Relaxed surfaces of Ru2TiOsAl2 (P-3m1)

Miller indices refer to the conventional cell with roughly a = 4.3 Å, c = 10.4 Å. A slab's termination, or an adsorbate's site, needn't be the most stable one. Unless it was free, the lattice is the bulk crystal's, which may come from another functional.

A (11-20) slab (16 Al, 8 Os, 16 Ru and 8 Ti atoms), relaxed in RPBE:
48
Lattice="7.498 0 0 0 10.5397 0 0 0 21.1935" pbc="T T F"
Ti 2.506 0.945 7.349
Ti 4.992 9.595 7.349
Ru 0 0 7.356
Os 5.008 1.706 7.388
Al 0.009 2.664 7.358
Ru 2.498 3.517 7.409
Al 5.006 4.387 7.437
Ru 0 5.27 7.416
Al 2.492 6.153 7.437
Ru 5 7.023 7.409
Al 7.489 7.875 7.358
Os 2.49 8.834 7.388
Ru 3.749 0 9.488
Ti 6.252 0.944 9.491
Os 1.276 1.75 9.514
Al 3.768 2.653 9.505
Al 1.25 4.398 9.51
Al 6.248 6.142 9.51
Al 3.73 7.886 9.505
Os 6.222 8.79 9.514
Ti 1.246 9.596 9.491
Ru 6.269 3.526 9.571
Ru 3.749 5.27 9.562
Ru 1.229 7.014 9.571
Ru 2.52 3.526 11.623
Ru 0 5.27 11.632
Ru 4.978 7.014 11.623
Ru 0 0 11.706
Ti 2.503 0.944 11.702
Os 5.025 1.75 11.68
Al 0.019 2.653 11.688
Al 4.999 4.398 11.684
Al 2.499 6.142 11.684
Al 7.479 7.886 11.688
Os 2.473 8.79 11.68
Ti 4.995 9.596 11.702
Ru 3.749 0 13.837
Ti 6.255 0.945 13.844
Os 1.259 1.706 13.806
Al 3.758 2.664 13.835
Ru 6.247 3.517 13.784
Al 1.257 4.387 13.757
Ru 3.749 5.27 13.777
Al 6.241 6.153 13.757
Ru 1.251 7.023 13.784
Al 3.74 7.875 13.835
Os 6.239 8.834 13.806
Ti 1.243 9.595 13.844

A (11-20) slab with N added as an adsorbate (16 Al, 1 N, 8 Os, 16 Ru and 8 Ti atoms), relaxed in RPBE with the first 24 atoms held:
49
Lattice="7.498 0 0 0 10.5397 0 0 0 21.1935" pbc="T T F"
Ru 0 0 6.106
Ti 2.506 0.945 6.099
Os 5.008 1.706 6.138
Al 0.009 2.664 6.108
Al 7.489 7.875 6.108
Os 2.49 8.834 6.138
Ti 4.992 9.595 6.099
Ru 2.498 3.517 6.159
Al 5.006 4.387 6.187
Ru 0 5.27 6.166
Al 2.492 6.153 6.187
Ru 5 7.023 6.159
Ru 3.749 0 8.238
Ti 6.252 0.944 8.241
Ti 1.246 9.596 8.241
Os 1.276 1.75 8.264
Al 3.768 2.653 8.255
Ru 6.269 3.526 8.321
Al 1.25 4.398 8.26
Ru 3.749 5.27 8.312
Al 6.248 6.142 8.26
Ru 1.229 7.014 8.321
Al 3.73 7.886 8.255
Os 6.222 8.79 8.264
Ti 2.503 0.931 10.433
Os 5.021 1.734 10.445
Al 0.007 2.669 10.415
Ru 2.511 3.505 10.401
Al 5.004 4.402 10.435
Ru 7.496 5.279 10.374
Al 2.502 6.131 10.42
Ru 4.975 7.01 10.365
Al 7.474 7.893 10.445
Os 2.465 8.799 10.439
Ti 5.008 9.576 10.422
Ru 0.007 0.017 10.482
Al 3.832 2.776 12.536
Ru 6.322 3.519 12.539
Al 1.303 4.382 12.537
Ru 3.772 5.324 12.528
Al 6.253 6.158 12.518
Ru 1.245 6.978 12.524
Ti 6.235 0.961 12.578
Os 1.295 1.732 12.637
Al 3.716 7.896 12.55
Os 6.178 8.835 12.553
Ru 3.724 0.055 12.657
Ti 1.163 9.45 12.688
N 2.104 0.424 13.694

A (11-20) slab with N added as an adsorbate (16 Al, 1 N, 8 Os, 16 Ru and 8 Ti atoms), relaxed in RPBE with the first 24 atoms held:
49
Lattice="7.498 0 0 0 10.5397 0 0 0 21.1935" pbc="T T F"
Ru 0 0 6.106
Ti 2.506 0.945 6.099
Os 5.008 1.706 6.138
Al 0.009 2.664 6.108
Al 7.489 7.875 6.108
Os 2.49 8.834 6.138
Ti 4.992 9.595 6.099
Ru 2.498 3.517 6.159
Al 5.006 4.387 6.187
Ru 0 5.27 6.166
Al 2.492 6.153 6.187
Ru 5 7.023 6.159
Ru 3.749 0 8.238
Ti 6.252 0.944 8.241
Ti 1.246 9.596 8.241
Os 1.276 1.75 8.264
Al 3.768 2.653 8.255
Ru 6.269 3.526 8.321
Al 1.25 4.398 8.26
Ru 3.749 5.27 8.312
Al 6.248 6.142 8.26
Ru 1.229 7.014 8.321
Al 3.73 7.886 8.255
Os 6.222 8.79 8.264
Os 5.026 1.747 10.418
Al 0.022 2.654 10.423
Ru 2.522 3.522 10.369
Al 4.987 4.394 10.43
Ru 0.007 5.275 10.403
Al 2.51 6.141 10.425
Ru 4.988 7.034 10.397
Al 7.476 7.881 10.433
Ti 4.959 9.617 10.397
Ti 2.494 0.956 10.45
Os 2.464 8.786 10.452
Ru 0 10.519 10.476
Ru 6.237 3.474 12.524
Al 1.213 4.399 12.516
Ru 3.68 5.218 12.525
Al 6.134 6.041 12.475
Ti 6.294 0.939 12.554
Os 1.272 1.761 12.552
Al 3.769 2.623 12.597
Ru 1.173 7.017 12.609
Al 3.738 7.815 12.574
Os 6.266 8.731 12.627
Ru 3.856 10.496 12.578
Ti 1.424 9.737 12.701
N 0.294 8.4 13.675

A (01-14) slab (16 Al, 8 Os, 16 Ru and 8 Ti atoms), relaxed in RPBE:
48
Lattice="4.329 0 0 0 18.3294 0 0 0 21.2628" pbc="T T F"
Ti 2.164 1.565 7.366
Os 0 3.101 7.444
Al 2.164 4.63 7.382
Ru 0 6.156 7.434
Ru 0 12.281 7.434
Al 2.164 13.698 7.422
Ti 2.164 16.678 7.418
Ru 0 18.317 7.39
Al 2.164 7.722 7.492
Ru 0 9.219 7.504
Al 2.164 10.725 7.483
Os 0 15.166 7.454
Ti 0 1.498 9.536
Ru 2.164 3.034 9.542
Ti 0 4.636 9.486
Al 0 16.768 9.516
Os 2.164 18.322 9.485
Os 2.164 6.129 9.595
Al 0 7.694 9.565
Al 0 10.745 9.563
Ru 2.164 12.243 9.615
Al 0 13.732 9.586
Ru 2.164 15.304 9.551
Ru 2.164 9.209 9.651
Ru 0 15.288 11.647
Ru 0 18.322 11.612
Al 2.164 1.507 11.697
Os 0 3.072 11.668
Ru 0 6.167 11.72
Ti 2.164 7.704 11.727
Al 2.164 10.763 11.746
Ru 0 12.227 11.712
Al 2.164 13.799 11.677
Al 2.164 16.786 11.7
Ti 2.164 4.566 11.777
Os 0 9.209 11.778
Al 0 1.48 13.771
Ru 2.164 3.046 13.829
Os 2.164 6.1 13.818
Ti 0 10.853 13.845
Os 2.164 12.365 13.809
Al 0 13.833 13.84
Ru 2.164 15.251 13.829
Al 0 16.806 13.779
Ru 2.164 18.312 13.758
Al 0 4.571 13.881
Ti 0 7.636 13.896
Ru 2.164 9.214 13.873

A (01-14) slab with N added as an adsorbate (32 Al, 1 N, 16 Os, 32 Ru and 16 Ti atoms), relaxed in RPBE with the first 48 atoms held:
97
Lattice="8.658 0 0 0 18.3294 0 0 0 21.2628" pbc="T T F"
Ti 2.164 1.565 6.116
Ti 6.493 1.565 6.116
Al 2.164 4.63 6.132
Al 6.493 4.63 6.132
Ru 0 18.317 6.14
Ru 4.329 18.317 6.14
Os 0 3.101 6.194
Os 4.329 3.101 6.194
Ru 0 6.156 6.184
Ru 4.329 6.156 6.184
Al 2.164 7.722 6.242
Al 6.493 7.722 6.242
Al 2.164 10.725 6.233
Al 6.493 10.725 6.233
Ru 0 12.281 6.184
Ru 4.329 12.281 6.184
Al 2.164 13.698 6.172
Al 6.493 13.698 6.172
Os 0 15.166 6.204
Os 4.329 15.166 6.204
Ti 2.164 16.678 6.168
Ti 6.493 16.678 6.168
Ru 0 9.219 6.254
Ru 4.329 9.219 6.254
Ti 0 4.636 8.236
Ti 4.329 4.636 8.236
Os 2.164 18.322 8.235
Os 6.493 18.322 8.235
Ti 0 1.498 8.286
Ti 4.329 1.498 8.286
Ru 2.164 3.034 8.292
Ru 6.493 3.034 8.292
Os 2.164 6.129 8.345
Os 6.493 6.129 8.345
Al 0 7.694 8.315
Al 4.329 7.694 8.315
Al 0 10.745 8.313
Al 4.329 10.745 8.313
Al 0 13.732 8.336
Al 4.329 13.732 8.336
Ru 2.164 15.304 8.301
Ru 6.493 15.304 8.301
Al 0 16.768 8.266
Al 4.329 16.768 8.266
Ru 2.164 9.209 8.401
Ru 6.493 9.209 8.401
Ru 2.164 12.243 8.365
Ru 6.493 12.243 8.365
Al 2.167 1.508 10.448
Al 6.496 1.505 10.445
Os 0 3.073 10.421
Os 4.333 3.073 10.421
Ti 2.167 7.671 10.435
Al 2.165 13.826 10.404
Al 6.497 13.789 10.412
Ru 4.338 15.294 10.392
Ru 8.653 15.295 10.392
Al 6.496 16.79 10.443
Ru 0.003 18.324 10.362
Ru 4.332 18.323 10.362
Ti 2.167 4.556 10.531
Ti 6.496 4.567 10.528
Ru 0 6.163 10.47
Ru 4.334 6.163 10.469
Ti 6.496 7.708 10.474
Al 2.166 10.755 10.465
Al 6.495 10.764 10.506
Ru 0.023 12.221 10.493
Ru 4.309 12.223 10.493
Al 2.167 16.788 10.451
Os 0.011 9.207 10.552
Os 4.322 9.206 10.555
Al 0.006 1.476 12.522
Al 4.331 1.475 12.522
Al 0.002 16.8 12.531
Al 4.332 16.8 12.531
Ru 2.168 18.313 12.503
Ru 6.497 18.308 12.507
Ru 6.498 3.034 12.575
Ru 2.169 3.051 12.578
Al 0.005 4.574 12.633
Al 4.331 4.575 12.634
Os 2.168 6.132 12.57
Os 6.497 6.1 12.565
Ti 0.009 7.628 12.645
Ti 4.328 7.623 12.645
Ru 6.497 9.219 12.637
Os 2.165 12.338 12.611
Os 6.494 12.397 12.569
Al 0.026 13.832 12.581
Al 4.306 13.833 12.581
Ru 6.495 15.23 12.562
Ru 2.167 15.257 12.574
Ru 2.168 9.253 12.656
Ti 4.433 10.836 12.66
Ti 8.558 10.835 12.663
N 2.16 10.827 13.718

A (01-14) slab with N added as an adsorbate (32 Al, 1 N, 16 Os, 32 Ru and 16 Ti atoms), relaxed in RPBE with the first 48 atoms held:
97
Lattice="8.658 0 0 0 18.3294 0 0 0 21.2628" pbc="T T F"
Ti 2.164 1.565 6.116
Ti 6.493 1.565 6.116
Al 2.164 4.63 6.132
Al 6.493 4.63 6.132
Ru 0 18.317 6.14
Ru 4.329 18.317 6.14
Os 0 3.101 6.194
Os 4.329 3.101 6.194
Ru 0 6.156 6.184
Ru 4.329 6.156 6.184
Al 2.164 7.722 6.242
Al 6.493 7.722 6.242
Al 2.164 10.725 6.233
Al 6.493 10.725 6.233
Ru 0 12.281 6.184
Ru 4.329 12.281 6.184
Al 2.164 13.698 6.172
Al 6.493 13.698 6.172
Os 0 15.166 6.204
Os 4.329 15.166 6.204
Ti 2.164 16.678 6.168
Ti 6.493 16.678 6.168
Ru 0 9.219 6.254
Ru 4.329 9.219 6.254
Ti 0 4.636 8.236
Ti 4.329 4.636 8.236
Os 2.164 18.322 8.235
Os 6.493 18.322 8.235
Ti 0 1.498 8.286
Ti 4.329 1.498 8.286
Ru 2.164 3.034 8.292
Ru 6.493 3.034 8.292
Os 2.164 6.129 8.345
Os 6.493 6.129 8.345
Al 0 7.694 8.315
Al 4.329 7.694 8.315
Al 0 10.745 8.313
Al 4.329 10.745 8.313
Al 0 13.732 8.336
Al 4.329 13.732 8.336
Ru 2.164 15.304 8.301
Ru 6.493 15.304 8.301
Al 0 16.768 8.266
Al 4.329 16.768 8.266
Ru 2.164 9.209 8.401
Ru 6.493 9.209 8.401
Ru 2.164 12.243 8.365
Ru 6.493 12.243 8.365
Al 2.163 1.498 10.439
Al 6.495 1.497 10.438
Os 0 3.057 10.417
Os 4.329 3.055 10.411
Al 2.166 13.816 10.413
Al 6.493 13.814 10.411
Ru -0.001 15.306 10.397
Ru 4.33 15.301 10.396
Al 2.165 16.797 10.436
Al 6.493 16.799 10.436
Ru 0 18.319 10.361
Ru 4.329 18.321 10.36
Ti 2.17 4.545 10.516
Ti 6.488 4.546 10.518
Ru 0 6.121 10.461
Ru 4.329 6.158 10.466
Ti 2.173 7.685 10.476
Ti 6.485 7.685 10.477
Os 4.329 9.2 10.545
Al 2.168 10.778 10.5
Al 6.49 10.779 10.5
Ru 4.329 12.234 10.458
Ru 0 12.262 10.453
Os 0 9.207 10.639
Al 0.003 1.467 12.527
Al 4.326 1.464 12.526
Al 4.33 16.83 12.535
Al 8.657 16.823 12.542
Ru 2.164 18.311 12.507
Ru 6.494 18.314 12.508
Ru 2.173 3.007 12.577
Ru 6.485 3.001 12.575
Al 4.332 4.506 12.637
Al 8.656 4.492 12.648
Os 2.202 6.01 12.57
Os 6.456 6.015 12.57
Ru 2.187 9.209 12.573
Ru 6.47 9.209 12.573
Ti 4.33 10.824 12.603
Os 2.18 12.453 12.557
Os 6.477 12.455 12.557
Al 0.001 13.916 12.612
Al 4.327 13.872 12.586
Ru 2.176 15.296 12.569
Ru 6.481 15.292 12.567
Ti 0.002 7.308 12.72
Ti 4.328 7.672 12.681
Ti 8.657 11.147 12.708
N 0 9.227 12.859
